Relaxed surfaces of TaV2P (Cmcm)

Miller indices refer to the conventional cell with roughly a = 3.3 Å, b = 9.2 Å, c = 7.4 Å. A slab's termination, or an adsorbate's site, needn't be the most stable one. Unless it was free, the lattice is the bulk crystal's, which may come from another functional.

A (130) slab (10 P, 10 Ta and 20 V atoms), relaxed in r2SCAN:
40
Lattice="6.7325 0 0 0 7.3618 0 0 0 25.1008" pbc="T T F"
P 1.52 5.521 7.369
V 6.397 4.115 8.041
Ta 4.02 5.521 7.984
V 6.397 6.928 8.041
V 2.236 0.335 8.277
P 0.407 1.84 8.303
V 2.236 3.346 8.277
Ta 4.575 1.84 8.483
P 5.873 5.521 9.78
Ta 1.683 5.521 10.046
V 4.063 4.058 10.185
V 4.063 6.985 10.185
V 6.577 0.416 10.338
V 6.577 3.265 10.338
Ta 2.169 1.84 10.545
P 4.771 1.84 10.951
P 3.462 5.521 11.958
Ta 5.998 5.521 12.286
V 1.681 4.053 12.409
V 1.681 6.989 12.409
V 4.164 0.373 12.692
V 4.164 3.308 12.692
Ta 6.58 1.84 12.815
P 2.383 1.84 13.142
P 1.073 5.521 14.15
Ta 3.675 5.521 14.556
V 6 4.097 14.763
V 6 6.946 14.763
V 1.782 0.377 14.916
V 1.782 3.304 14.916
Ta 4.161 1.84 15.054
P 6.704 1.84 15.321
Ta 1.27 5.521 16.618
V 3.609 4.016 16.824
P 5.437 5.521 16.797
V 3.609 7.027 16.824
V 6.18 0.434 17.06
Ta 1.825 1.84 17.116
V 6.18 3.247 17.06
P 4.324 1.84 17.732

A (112) slab (10 P, 10 Ta and 20 V atoms), relaxed in r2SCAN:
40
Lattice="4.8839 0 0 2.1983 9.6078 0 0 0 25.5517" pbc="T T F"
P 3.959 9.494 7.356
V 3.154 1.775 7.685
V 4.137 7.216 7.993
Ta 4.48 4.404 8.212
P 2.052 3.761 8.304
V 1.799 6.078 8.28
Ta 6.366 8.913 8.256
V 0.736 1.79 8.633
V 4.147 9.444 9.802
P 2.797 7.533 9.874
Ta 3.378 2.334 10.293
V 3.013 5.219 10.282
V 5.665 4.041 10.489
Ta 5.251 6.933 10.499
P 0.993 1.767 10.974
V 6.73 9.449 11.006
P 1.702 5.534 12.208
V 3.044 7.474 12.186
Ta 2.306 0.366 12.677
V 1.94 3.24 12.675
V 4.53 2.091 12.876
Ta 4.164 4.966 12.875
P 6.967 9.405 13.344
V 5.625 7.465 13.366
V 1.939 5.49 14.546
P 5.477 3.564 14.578
V 0.805 1.29 15.063
Ta 3.418 8.006 15.053
V 3.457 0.112 15.269
Ta 3.093 2.997 15.259
V 4.522 5.495 15.749
P 5.871 7.406 15.677
V 0.851 3.541 16.919
P 4.419 1.571 17.248
Ta 1.99 0.927 17.34
Ta 2.303 6.026 17.296
V 6.87 8.862 17.271
V 4.532 7.723 17.558
V 3.316 3.556 17.867
P 4.71 5.445 18.196

A (131) slab (10 P, 10 Ta and 20 V atoms), relaxed in r2SCAN:
40
Lattice="6.7325 0 0 2.3921 7.6949 0 0 0 25.1647" pbc="T T F"
V 4.729 7.315 7.698
P 0.414 1.022 8.11
P 1.542 4.806 8.137
Ta 4.535 1.132 8.226
V 2.222 2.51 8.441
V 6.42 3.319 8.367
Ta 4.01 4.768 8.735
V 6.414 6.077 9.079
V 2.217 6.775 9.402
Ta 2.171 0.339 10.138
V 6.578 1.828 10.39
V 4.078 2.611 10.425
P 5.877 4.174 10.433
P 4.788 0.252 10.5
Ta 1.671 4.087 10.714
V 4.063 5.417 11.275
V 6.546 6.076 11.743
Ta 8.962 7.395 12.284
P 3.462 3.498 12.531
V 4.17 1.161 12.602
V 1.675 1.973 12.563
P 4.775 7.331 12.633
Ta 6.007 3.433 12.881
V 1.69 4.753 13.421
V 4.174 5.411 13.89
Ta 6.566 6.741 14.451
V 1.767 0.522 14.739
P 1.056 2.881 14.665
P 2.359 6.654 14.732
V 5.999 1.306 14.774
Ta 3.674 2.794 15.026
V 6.019 4.053 15.762
V 1.822 4.751 16.086
Ta 4.227 6.06 16.43
V 3.623 0.623 16.724
V 8.549 7.509 16.797
Ta 1.309 2.002 16.939
P 6.695 6.022 17.028
P 5.431 2.111 17.055
V 3.507 3.513 17.467

A (021) slab (6 P, 6 Ta and 12 V atoms), relaxed in r2SCAN:
24
Lattice="3.2767 0 0 1.6383 8.6813 0 0 0 25.3385" pbc="T T F"
P 1.638 4.536 7.747
Ta 1.638 8.414 7.693
V 3.277 6.303 7.806
V 1.638 2.093 8.199
V 3.277 3.758 9.313
P 3.277 1.373 9.692
V 3.277 8.355 9.772
Ta 1.638 5.96 10.007
Ta 1.638 2.444 11.34
V 3.277 0.024 11.745
P 3.277 6.996 11.764
V 3.277 4.594 12.068
V 1.638 6.232 13.27
V 3.277 2.121 13.593
P 1.638 3.83 13.574
Ta 3.277 8.382 13.998
Ta 3.277 4.866 15.332
P 3.277 0.772 15.646
V 1.638 2.471 15.566
V 1.638 7.068 16.025
V 1.638 0.052 17.14
V 1.638 4.523 17.532
Ta 3.277 2.412 17.645
P 3.277 6.29 17.592

A (113) slab (12 P, 12 Ta and 24 V atoms), relaxed in r2SCAN:
48
Lattice="4.8839 0 0 -1.5864 11.8301 0 0 0 25.6334" pbc="T T F"
P 0.983 0.447 7.703
Ta 3.394 1.172 7.78
V 2.903 10.355 7.768
P 2.881 6.331 7.89
V 0.704 2.768 8.14
V 3.039 3.954 8.077
V -0.732 8.233 8.551
Ta 0.387 5.58 8.666
Ta 0.663 10.566 9.383
V 1.821 7.931 9.503
V 4.571 0.357 9.893
V 1.93 1.545 9.933
P 1.697 3.893 9.979
P 3.144 9.846 9.955
V 3.048 5.781 10.283
Ta 4.159 3.185 10.484
Ta -0.393 8.113 11.255
V 0.742 5.539 11.472
P 2.081 7.432 11.817
P 0.6 1.464 11.875
V 1.832 9.769 11.862
V -0.744 10.956 11.87
V 1.944 3.368 12.24
Ta 3.064 0.78 12.43
Ta 3.406 5.715 13.203
V -0.358 3.127 13.393
P 0.986 5.03 13.759
V 0.744 7.369 13.763
V 3.052 8.556 13.771
P 2.803 10.893 13.816
V 0.844 0.956 14.162
Ta 0.393 10.211 14.379
Ta 2.311 3.31 15.149
V 3.422 0.714 15.35
P -0.11 2.602 15.654
V -0.343 4.949 15.7
V 1.9 6.137 15.74
P 1.74 8.479 15.678
V 3.063 10.394 16.131
Ta -0.663 7.758 16.251
Ta 1.199 0.915 16.967
V 0.732 10.091 17.083
V 0.883 3.727 17.494
V 3.431 2.541 17.556
P 3.59 0.164 17.743
Ta 3.076 5.322 17.854
P 0.603 6.048 17.931
V 1.981 7.97 17.865
